Relaxed crystal structures

KMoF4 (P21/c), relaxed in r2SCAN+U:
{"group": "P2_1/c", "cell": {"a": 6.374, "b": 5.507, "c": 5.358, "beta": 91.71}, "sites": [["Mo", "2a", 0, 0, 0], ["K", "2d", 0.5, 0, 0.5], ["F", "4e", 0.9036, 0.1768, 0.3222], ["F", "4e", 0.2998, 0.1041, 0.0723]]}

CuMoF4 (I41md), relaxed in r2SCAN+U:
{"group": "I4_1md", "cell": {"a": 6.776, "c": 7.169}, "sites": [["Mo", "4a", 0, 0, 0], ["Cu", "4a", 0, 0, 0.532], ["F", "8b", 0, 0.1955, 0.2282], ["F", "8b", 0, 0.2153, 0.7985]]}

MnMoF5 (C2/c), relaxed in r2SCAN+U:
{"group": "C2/c", "cell": {"a": 8.385, "b": 10.393, "c": 7.631, "beta": 130.37}, "sites": [["Mo", "4a", 0, 0, 0], ["Mn", "4c", 0.25, 0.25, 0], ["F", "4e", 0, 0.0771, 0.25], ["F", "8f", 0.917, 0.1821, 0.8467], ["F", "8f", 0.2861, 0.0747, 0.1369]]}

VMoF5 (C2/c), relaxed in r2SCAN+U:
{"group": "C2/c", "cell": {"a": 8.395, "b": 10.204, "c": 7.601, "beta": 131.82}, "sites": [["Mo", "4a", 0, 0, 0], ["V", "4c", 0.25, 0.25, 0], ["F", "4e", 0, 0.0801, 0.25], ["F", "8f", 0.9301, 0.1897, 0.8545], ["F", "8f", 0.2916, 0.0697, 0.1405]]}
